Relaxed surfaces of Li3Ti8B18 (P-6m2)

Miller indices refer to the conventional cell with roughly a = 3.0 Å, c = 33.8 Å. A slab's termination, or an adsorbate's site, needn't be the most stable one. Unless it was free, the lattice is the bulk crystal's, which may come from another functional.

A (10-17) slab (90 B, 15 Li and 40 Ti atoms), relaxed in r2SCAN+rVV10 with the first 49 atoms held:
145
Lattice="3.0227 0 0 1.5114 38.7481 0 0 0 25.6882" pbc="T T F"
Li 3.023 13.391 10.892
Li 3.023 10.151 11.134
B 1.511 1.127 11.242
B 1.511 8.419 11.195
B 3.023 25.242 11.31
Ti 1.511 27.07 11.302
B 3.023 28.899 11.293
B 3.023 36.217 11.259
Ti 1.511 38.046 11.251
Li 1.511 16.217 11.419
B 3.023 17.95 11.358
B 3.023 4.374 11.994
Ti 1.511 6.204 11.986
B 3.023 8.006 11.963
B 1.511 32.146 12.045
Ti 3.023 33.975 12.037
B 1.511 35.805 12.028
B 1.511 21.169 12.096
Ti 3.023 22.998 12.087
B 1.511 24.829 12.079
B 1.511 0.302 12.78
Ti 3.023 2.132 12.772
B 1.511 3.961 12.763
B 3.023 28.074 12.831
Ti 1.511 29.904 12.822
B 3.023 31.733 12.814
B 3.023 17.124 12.896
Ti 1.511 18.927 12.873
B 3.023 20.757 12.865
Li 1.511 12.153 13.198
Li 1.511 8.913 13.44
B 3.023 7.181 13.501
B 1.511 38.637 13.549
B 1.511 24.004 13.617
Ti 3.023 25.833 13.608
B 1.511 27.661 13.6
B 1.511 34.979 13.566
Ti 3.023 36.808 13.557
Li 3.023 14.979 13.725
B 1.511 16.712 13.665
B 1.511 3.136 14.301
Ti 3.023 4.966 14.293
B 1.511 6.768 14.27
Ti 1.511 32.737 14.343
B 3.023 34.567 14.335
B 3.023 19.931 14.402
Ti 1.511 21.76 14.394
B 3.023 23.591 14.386
B 3.023 30.908 14.352
Ti 1.511 8.623 7.344
B 3.023 10.182 7.282
Ti 3.023 36.495 7.446
B 3.023 6.898 7.462
Ti 3.023 25.536 7.495
B 1.511 27.205 7.514
B 1.511 34.745 7.506
B 1.511 38.165 7.46
B 1.511 23.789 7.561
B 1.511 6.401 8.043
B 3.023 23.279 8.144
B 3.023 34.23 8.084
B 1.511 2.913 8.241
Ti 3.023 4.564 8.204
Ti 1.511 32.375 8.246
Ti 1.511 21.421 8.279
B 3.023 30.711 8.289
B 3.023 19.796 8.385
Li 1.511 14.441 8.463
Li 1.511 11.317 8.654
B 3.023 2.37 8.828
Ti 1.511 0.515 8.874
B 3.023 9.628 8.875
Ti 3.023 28.299 8.924
B 1.511 30.165 8.873
B 1.511 19.272 9.024
B 1.511 26.472 9.038
B 1.511 37.436 8.985
Li 3.023 17.538 9.094
B 1.511 9.212 9.642
B 1.511 5.588 9.664
Ti 3.023 7.425 9.719
B 3.023 33.388 9.708
B 3.023 37.032 9.738
B 3.023 22.427 9.762
Ti 1.511 24.248 9.819
B 3.023 26.065 9.79
Ti 1.511 35.211 9.768
B 3.023 1.526 10.436
B 3.023 5.181 10.443
Ti 1.511 3.356 10.502
B 1.511 22.01 10.542
B 1.511 29.308 10.487
Ti 3.023 31.138 10.547
B 1.511 32.968 10.489
B 1.511 18.364 10.568
Ti 3.023 20.176 10.609
Ti 1.511 0.88 15.042
B 3.023 2.698 15.093
Ti 3.023 17.731 15.144
Ti 3.023 28.67 15.097
B 1.511 37.804 15.102
B 1.511 15.911 15.214
B 1.511 19.551 15.208
B 1.511 26.842 15.156
B 1.511 30.5 15.158
Li 3.023 10.883 15.598
B 1.511 5.938 15.81
Li 3.023 7.67 15.76
Ti 1.511 35.56 15.825
Li 1.511 13.71 15.886
B 3.023 22.783 15.906
Ti 1.511 24.601 15.875
B 3.023 26.424 15.937
B 3.023 33.743 15.855
B 3.023 37.381 15.884
B 3.023 15.53 15.999
Ti 1.511 3.685 16.646
B 3.023 5.557 16.585
B 1.511 33.337 16.608
B 3.023 1.818 16.704
B 1.511 22.387 16.661
Ti 3.023 31.509 16.721
B 1.511 18.719 16.822
Ti 3.023 20.571 16.766
B 1.511 29.646 16.772
B 1.511 1.285 17.298
Ti 1.511 38.381 17.349
Ti 1.511 16.545 17.434
B 3.023 18.189 17.403
Ti 1.511 27.437 17.398
B 3.023 29.101 17.355
B 3.023 36.534 17.506
B 3.023 25.58 17.559
B 3.023 14.715 17.66
B 3.023 4.573 17.938
Li 1.511 9.697 17.92
B 1.511 14.29 18.022
Li 1.511 6.255 18.101
B 1.511 25.066 18.138
B 1.511 32.604 18.132
Ti 3.023 34.273 18.149
B 1.511 36.023 18.084
Li 3.023 12.573 18.206
B 1.511 21.648 18.181
Ti 3.023 23.319 18.199

A (10-14) slab (90 B, 15 Li and 40 Ti atoms), relaxed in r2SCAN+rVV10 with the first 53 atoms held:
145
Lattice="3.0227 0 0 0 35.711 0 0 0 26.9961" pbc="T T F"
Li 0 15.297 11.195
B 0 33.153 11.195
B 0 4.101 11.412
Ti 0 28.029 11.449
B 1.511 7.432 11.521
B 0 22.906 11.703
Ti 1.511 2.309 11.775
B 1.511 26.237 11.812
B 1.511 32.897 12.029
B 0 0.516 12.138
Li 0 12.166 12.06
Ti 1.511 21.112 12.066
B 0 7.177 12.355
B 0 19.348 12.437
Ti 0 31.104 12.392
B 1.511 10.478 12.455
B 0 25.981 12.646
Ti 1.511 5.384 12.718
B 1.511 29.31 12.755
B 1.511 0.26 12.972
Ti 1.511 24.187 13.009
B 0 3.59 13.081
B 0 10.222 13.289
B 1.511 19.093 13.272
Ti 0 34.178 13.335
B 0 22.394 13.372
B 0 29.054 13.589
Ti 1.511 8.458 13.661
Li 1.511 14.529 13.698
Li 0 17.405 13.667
B 1.511 32.385 13.698
B 1.511 3.334 13.915
B 0 6.665 14.024
Ti 1.511 27.262 13.952
B 1.511 22.138 14.206
Ti 0 1.541 14.278
B 0 25.469 14.315
B 0 32.129 14.532
Li 1.511 11.398 14.563
Ti 0 20.345 14.569
B 1.511 35.46 14.641
B 1.511 6.409 14.858
B 1.511 18.58 14.94
Ti 1.511 30.336 14.895
B 0 9.711 14.958
B 1.511 25.213 15.149
Ti 0 4.616 15.221
B 0 28.543 15.257
Ti 0 23.419 15.511
B 0 35.204 15.475
B 1.511 2.822 15.583
B 1.511 9.454 15.792
B 0 18.325 15.775
B 0 8.629 7.426
Ti 0 32.578 7.496
Ti 1.511 6.964 7.726
B 0 20.576 7.705
B 0 27.407 7.703
B 1.511 30.995 7.788
B 1.511 12.174 7.887
B 1.511 1.69 8.04
Li 1.511 14.504 7.995
Ti 1.511 25.773 8.023
B 0 5.302 8.116
B 1.511 20.488 8.16
B 0 11.962 8.259
Ti 0 0.091 8.351
B 0 24.072 8.431
B 0 30.576 8.481
Ti 1.511 9.929 8.576
B 1.511 33.948 8.657
B 1.511 4.884 8.788
Li 0 18.639 8.788
Ti 1.511 28.763 8.873
B 0 8.165 9.052
B 1.511 23.707 9.117
Ti 0 3.051 9.198
B 0 27 9.346
B 0 33.678 9.5
Ti 0 21.923 9.577
B 1.511 1.299 9.679
B 1.511 7.928 9.87
B 1.511 20.071 9.923
Ti 1.511 31.89 9.913
B 0 11.247 9.952
Li 1.511 12.975 9.966
B 1.511 26.747 10.163
B 0 30.061 10.207
Ti 0 6.145 10.255
B 0 1.029 10.488
B 1.511 4.34 10.536
Ti 0 24.966 10.551
B 1.511 10.965 10.775
B 0 19.846 10.761
Ti 1.511 34.94 10.83
B 1.511 23.178 10.857
B 1.511 29.814 11.054
Ti 0 9.211 11.159
Li 1.511 18.18 11.215
Ti 1.511 33.408 15.848
B 1.511 21.645 15.903
Ti 0 7.689 16.147
B 1.511 28.265 16.098
Li 1.511 16.653 16.209
B 0 31.617 16.238
Li 0 13.805 16.412
Ti 0 26.481 16.412
B 0 2.584 16.454
B 1.511 5.886 16.507
Ti 1.511 0.786 16.741
B 0 21.412 16.751
B 1.511 24.703 16.797
Ti 1.511 19.604 17.034
Li 0 10.577 17.098
B 1.511 31.364 17.094
B 0 34.721 17.125
B 0 5.618 17.315
Ti 0 29.506 17.381
B 1.511 8.878 17.482
B 0 17.853 17.475
B 0 24.464 17.616
Ti 1.511 3.867 17.788
B 1.511 27.733 17.827
B 1.511 34.478 17.939
Ti 1.511 22.706 18.091
B 0 2.055 18.205
B 0 8.563 18.273
B 1.511 17.684 18.316
Ti 0 32.746 18.408
B 0 20.893 18.475
B 0 27.406 18.534
Ti 1.511 6.825 18.655
Li 0 15.962 18.771
B 1.511 30.837 18.83
B 1.511 1.642 18.872
B 0 5.204 18.949
Li 1.511 12.95 18.913
Ti 1.511 25.69 18.938
B 1.511 20.484 19.165
B 0 24.061 19.26
B 0 30.61 19.303
Ti 0 35.693 19.272
Ti 0 18.895 19.477
Li 1.511 9.664 19.583
B 1.511 34.067 19.581

A (10-12) slab (72 B, 12 Li and 32 Ti atoms), relaxed in r2SCAN+rVV10 with the first 43 atoms held:
116
Lattice="3.0227 0 0 0 34.5405 0 0 0 24.9375" pbc="T T F"
B 1.511 24.079 10.575
B 1.511 2.518 10.8
Li 1.511 13.769 10.76
B 0 9.007 10.912
Ti 0 32.158 10.931
B 0 20.798 10.955
B 1.511 27.258 11.063
B 1.511 5.695 11.287
Ti 0 0.796 11.419
B 0 12.156 11.395
B 0 23.946 11.438
Li 1.511 19.185 11.59
B 1.511 30.436 11.55
B 1.511 8.875 11.775
Ti 0 3.974 11.906
B 0 27.126 11.925
Li 0 16.344 12.038
B 1.511 33.615 12.038
Ti 1.511 22.225 12.056
B 1.511 12.023 12.258
Ti 0 7.154 12.394
B 0 30.303 12.413
B 1.511 2.253 12.525
Ti 1.511 25.403 12.544
B 0 20.533 12.68
Ti 0 10.332 12.881
B 0 33.482 12.9
B 1.511 5.431 13.012
Ti 1.511 28.583 13.031
B 0 23.682 13.163
Li 0 13.372 13.347
B 0 2.121 13.388
B 1.511 8.61 13.5
B 1.511 20.401 13.542
Ti 1.511 31.761 13.519
B 0 26.861 13.65
B 0 5.298 13.875
Ti 1.511 0.399 14.006
B 1.511 11.759 13.983
B 1.511 23.55 14.025
B 0 30.039 14.138
Li 0 18.788 14.178
B 0 8.478 14.362
Ti 1.511 26.146 7.5
B 1.511 3.05 7.595
Ti 0 11.061 7.837
B 0 21.132 7.804
B 0 34.132 7.817
B 0 24.593 8.035
Ti 1.511 29.343 7.982
B 0 2.867 8.099
B 1.511 6.184 8.083
Li 0 14.009 8.091
B 1.511 21.095 8.279
Ti 1.511 32.617 8.347
B 1.511 9.501 8.371
B 0 27.659 8.45
B 0 6.141 8.632
Ti 1.511 1.078 8.786
B 1.511 12.443 8.8
B 1.511 24.345 8.795
B 0 30.829 8.918
B 0 9.272 9.142
Li 0 19.395 9.163
B 1.511 27.514 9.331
Ti 1.511 4.364 9.36
Li 1.511 16.552 9.423
Ti 0 22.664 9.5
B 0 33.993 9.497
B 0 12.393 9.659
Ti 1.511 7.591 9.825
B 1.511 30.709 9.799
B 0 2.607 9.896
Ti 0 25.821 9.995
B 1.511 20.899 10.091
Ti 1.511 10.726 10.348
B 1.511 33.863 10.337
B 0 5.848 10.413
Ti 0 28.984 10.444
Ti 1.511 3.572 14.493
B 1.511 26.707 14.525
Ti 0 21.827 14.59
B 0 33.234 14.601
Li 1.511 16.067 14.743
B 0 11.656 14.845
Ti 1.511 6.737 14.943
B 1.511 29.95 15.041
B 0 1.848 15.139
Ti 0 24.963 15.115
B 1.511 20.149 15.283
Ti 1.511 9.899 15.443
B 1.511 33.104 15.441
B 0 5.043 15.607
Ti 0 28.192 15.578
Li 1.511 13.17 15.753
B 1.511 23.277 15.796
B 1.511 1.727 16.019
B 0 8.215 16.144
B 0 20.114 16.14
Ti 0 31.478 16.151
B 1.511 26.415 16.306
B 1.511 4.898 16.488
B 0 23.047 16.568
Ti 0 34.48 16.59
B 0 11.476 16.659
Li 1.511 18.485 16.849
B 1.511 29.69 16.839
B 1.511 7.964 16.904
B 0 26.372 16.855
Ti 0 3.213 16.956
B 1.511 11.453 17.131
Ti 1.511 21.486 17.103
B 1.511 32.966 17.12
Li 0 15.505 17.285
B 0 29.506 17.342
Ti 0 6.41 17.437
